Relaxed structures from a DFT study of C on O's site next to C on O's site in SiO2 (P3221)

They can include metastable forms, forms that only their symmetry keeps from distorting, and reference structures, such as a clean host or a free molecule. Many lattices were held, and may come from another functional. Learned potentials proposed many of the starting structures, and made any amorphous part.

A supercell with the defect (2 C, 94 O and 48 Si atoms, charge +1, net moment 1 μB), relaxed in HSE06:
144
Lattice="-12.2981 4.2602 0 -2.4596 -12.7805 0 7.3788 4.2602 10.8321" pbc="T T T"
Si -8.529 2.241 0.017
C -4.288 -10.446 0.496
C -2.997 -10.585 0.554
O -12.01 2.5 0.611
O -7.05 2.464 0.626
O -2.208 -6.019 0.679
O -9.59 -1.753 0.672
O -4.635 -1.786 0.662
O -7.24 -6.013 0.799
O -9.822 -6.677 0.937
O -12.43 -6.034 0.904
O -4.706 -6.754 1.085
O -12.048 -2.561 1.126
O -7.113 -2.514 1.122
O -2.163 -2.477 1.192
O -9.54 1.785 1.192
O -4.534 1.816 1.153
Si -11.153 -6.482 1.805
Si -6.112 -6.514 1.829
Si -1.18 -6.537 1.804
Si -3.632 -2.28 1.821
Si -8.546 -2.241 1.803
Si -11.017 2.019 1.792
Si -6.027 2.003 1.785
Si -3.684 -10.817 2.227
O -1.753 -7.913 2.45
O -6.506 0.617 2.444
O -11.51 -7.898 2.476
O -6.538 -7.936 2.455
O -4.123 -3.666 2.471
O -9.056 -3.612 2.474
O 0.759 -3.609 2.457
O -1.605 0.52 2.713
O -10.949 -5.365 2.942
O -8.426 -1.1 2.94
O 1.296 -1.075 2.912
O -5.983 3.13 2.934
O -5.972 -5.429 3.01
O -1.058 -5.434 2.973
O -3.592 -1.158 2.991
O -3.554 -9.658 3.28
Si -7.515 -8.518 3.598
Si -5.068 -4.257 3.64
Si -0.15 -4.268 3.614
Si -10 -4.249 3.613
Si -7.478 0.023 3.595
Si -10.05 4.289 3.592
Si -2.566 -8.431 3.736
Si -2.693 -0.1 3.778
O -8.442 -7.356 4.206
O -6.015 -3.105 4.244
O -8.399 1.189 4.223
O 1.309 1.225 4.164
O -3.513 -7.297 4.332
O -1.115 -3.158 4.276
O -10.941 -3.119 4.268
O -3.576 1.13 4.305
O -1.577 -9.046 4.839
O -9.078 -4.89 4.771
O 0.802 -4.87 4.768
O -4.151 -4.823 4.842
O -6.561 -0.606 4.766
O -4.133 3.648 4.766
O -9.182 3.654 4.78
O -1.814 -0.723 4.954
Si -8.524 -6.265 5.394
Si 1.301 -6.254 5.421
Si -6.057 -1.992 5.413
Si -8.54 2.305 5.379
Si -3.629 2.285 5.443
Si 1.321 2.284 5.4
Si -3.621 -6.187 5.503
Si -1.18 -2.103 5.493
O 2.797 2.427 6.004
O -7.084 2.682 5.97
O -7.076 -6.02 6.054
O -2.168 -5.942 6.143
O -9.537 -1.764 6.061
O -4.588 -1.787 6.057
O 0.294 -1.804 6.06
O -2.167 2.535 6.061
O 0.296 1.78 6.534
O -4.628 -6.734 6.636
O 0.293 -6.738 6.583
O -7.063 -2.477 6.579
O 2.79 -2.5 6.555
O -4.652 1.819 6.591
O -7.049 5.976 6.554
O -2.148 -2.642 6.664
Si -6.136 2.104 7.14
Si -6.106 -6.527 7.241
Si -8.526 -2.26 7.211
Si -3.616 -2.305 7.243
Si 1.334 -2.268 7.205
Si -1.151 2.017 7.203
Si 3.79 1.954 7.181
Si -1.146 -6.496 7.261
O -6.777 0.714 7.627
O -1.696 0.629 7.801
O 3.26 0.59 7.84
O -1.681 -7.88 7.881
O -4.19 -3.661 7.885
O 0.824 -3.65 7.855
O -9.033 -3.642 7.866
O -4.176 4.868 7.867
O 3.839 3.097 8.319
O -6.06 -5.424 8.421
O -1.036 -5.409 8.448
O 3.84 -5.41 8.391
O -3.524 -1.168 8.388
O 1.386 -1.15 8.366
O -6.069 3.125 8.383
O -1.064 3.109 8.383
Si -7.528 0.073 8.883
Si 2.305 -8.556 8.981
Si -5.094 -4.303 9.047
Si -0.105 -4.237 9.03
Si -2.594 0.011 8.984
Si 2.318 -0.002 9.004
Si -5.109 4.247 9.03
Si -0.145 4.258 9.037
O 1.334 -7.421 9.613
O 1.389 1.143 9.646
O -6.03 -3.154 9.694
O -1.029 -3.11 9.695
O 3.854 -3.138 9.679
O -3.534 1.129 9.656
O -6.047 5.381 9.682
O -1.101 5.372 9.7
O -6.359 -0.488 9.866
O -1.603 -0.574 10.111
O -4.141 -4.903 10.197
O 0.877 -4.854 10.171
O 3.255 -0.615 10.163
O -4.183 3.611 10.186
O 0.806 3.641 10.185
O 5.661 3.619 10.176
Si -6.201 -1.881 10.639
Si 1.314 -6.28 10.739
Si -1.226 -1.968 10.814
Si 3.741 -1.997 10.818
Si -3.644 2.235 10.826
Si 1.297 2.246 10.822
Si 6.198 2.247 10.83
